Monoclinic Cs4Co2SeS3F2 from first principles

Cs4Co2SeS3F2 was derived from Cs2CoS2F (P-3m1; itself a constructed crystal) by replacing 25% of the S by Se in an ordered pattern.

Structure relaxed by HSE06 in our DFT code. Also run on that structure: G0W0@PBEsol (VASP). Relaxed separately: r2SCAN (our DFT code).

Computing times, on virtual CPUs of a shared AMD EPYC server
Method | k-points | One run
HSE06 (our DFT code) | 7×7×7 | 2.2 min on 16 CPUs
r2SCAN (our DFT code) | 7×7×7 | 4.8 min on 2 CPUs
r2SCAN+rVV10 (our DFT code) | 7×7×7 | 2.1 min on 2 CPUs
DD-r2SCANH+SOC (our DFT code) | 4×4×4 | 8.5 min on 12 CPUs
G0W0@PBEsol (VASP) | 3×3×3 | not given
One run is the wall time to compute the 12-atom cell from scratch, at fixed geometry with those k-points, plus any analysis of its bands, orbitals and charges, which differs between methods. One run of DD-r2SCANH+SOC (our DFT code) leaves out the run for its permittivity.

The G0W0@PBEsol k-mesh misses a band edge, which was reached by a step of 0.32 eV along the r2SCAN bands. The properties listed below are for a state with no moment on Co. The formation energy's elemental references include the S8 molecule.

Band gap (eV): HSE06 gives 2.03, G0W0@PBEsol gives 1.29, r2SCAN gives 1.25
Formation energy (eV/atom): HSE06 gives −1.273, r2SCAN gives −1.360
Volume per atom (Å³): HSE06 gives 22.69, r2SCAN gives 22.69

In HSE06 the gap is indirect.

At 0 K, PBEsol in our DFT code finds no imaginary vibration at the zone centre, though the machine-learned potential PET-OMat-S finds it unstable, with imaginary vibration at the zone centre (down to 322i cm⁻¹). Its HSE06 energy of mixing from Cs2CoS2F and Cs2CoSe2F in the P-3m1 structure is +4 meV/atom.

The crystal is monoclinic (Cm). Its primitive cell in fractional coordinates:
a, b, c = 3.705, 6.415, 12.046 Å; α, β, γ = 105.59°, 98.85°, 90°
F 0.2508 0.2536 0.5016
F 0.7482 0.7473 0.4963
Se 0.9514 0.2841 0.9028
S 0.4545 0.7855 0.9091
S 0.0497 0.717 0.0994
S 0.5483 0.2132 0.0967
Co 0.0018 0.9955 0.0035
Co 0.5025 0.5072 0.0049
Cs 0.6629 0.998 0.3258
Cs 0.1615 0.4938 0.323
Cs 0.3319 0.9963 0.6637
Cs 0.8367 0.5086 0.6733